Relaxed structures: SrLaCoH6

Films of SrLaCoH6 with (110) faces were cut to different thicknesses. Each has the bulk's composition, and bare surfaces. The in-plane lattice was held at the bulk's, and all atoms relaxed.

The (110) surface of SrLaCoH6 (F-43m), 5.1 Å film, spin-polarized, relaxed in PBEsol:
18
Lattice="7.2705 0 0 0 5.141 0 0 0 17.8609" pbc="T T F"
H 5.533 1.121 6.717
H 5.533 4.02 6.717
Sr 3.634 2.57 7.369
H 3.862 0 7.716
Co 5.468 0 7.85
La 7.14 2.57 7.789
H 7.059 0 7.905
H 5.423 1.177 8.937
H 1.788 1.394 8.924
H 1.788 3.747 8.924
H 5.423 3.964 8.937
Co 1.832 2.57 10.011
H 3.424 2.57 9.956
La 3.505 0 10.072
H 0.227 2.57 10.145
Sr 7.27 0 10.492
H 1.898 1.449 11.144
H 1.898 3.692 11.144

The (110) surface of SrLaCoH6 (F-43m), 7.7 Å film, spin-polarized, relaxed in PBEsol:
27
Lattice="7.2705 0 0 0 5.141 0 0 0 20.4315" pbc="T T F"
H 5.49 1.14 6.665
H 5.49 4.001 6.665
Sr 3.605 2.57 7.449
H 3.86 0 7.74
H 7.055 0 7.727
Co 5.459 0 7.777
La 7.14 2.57 7.755
H 5.437 1.165 8.865
H 5.437 3.976 8.865
H 1.838 1.439 9.043
H 1.838 3.702 9.043
Sr 0.061 0 10.216
La 3.619 0 10.216
H 0.206 2.57 10.216
Co 1.858 2.57 10.216
H 3.47 2.57 10.216
H 1.838 1.439 11.389
H 1.838 3.702 11.389
H 5.437 1.165 11.566
H 5.437 3.976 11.566
H 3.86 0 12.691
Co 5.459 0 12.654
H 7.055 0 12.705
La 7.14 2.57 12.677
Sr 3.605 2.57 12.983
H 5.49 1.14 13.767
H 5.49 4.001 13.767

The (110) surface of SrLaCoH6 (F-43m), 10.3 Å film, spin-polarized, relaxed in PBEsol:
36
Lattice="7.2705 0 0 0 5.141 0 0 0 23.0021" pbc="T T F"
H 5.493 1.126 6.682
H 5.493 4.015 6.682
Sr 3.608 2.57 7.443
H 3.861 0 7.763
Co 5.457 0 7.803
H 7.052 0 7.779
La 7.14 2.57 7.764
H 5.432 1.168 8.888
H 5.432 3.973 8.888
H 1.818 1.417 8.995
H 1.818 3.724 8.995
Co 1.836 2.57 10.149
H 3.462 2.57 10.111
La 3.624 0 10.214
H 0.193 2.57 10.199
Sr 0.029 0 10.287
H 1.841 1.433 11.323
H 1.841 3.708 11.323
H 5.476 1.137 11.679
H 5.476 4.004 11.679
Sr 3.664 2.57 12.715
H 3.828 0 12.803
La 7.26 2.57 12.788
Co 5.472 0 12.853
H 7.097 0 12.891
H 5.453 1.153 14.007
H 5.453 3.988 14.007
H 1.797 1.402 14.115
H 1.797 3.739 14.115
La 3.505 0 15.238
H 0.226 2.57 15.239
Co 1.822 2.57 15.199
H 3.417 2.57 15.223
Sr 7.243 0 15.559
H 1.858 1.444 16.32
H 1.858 3.697 16.32
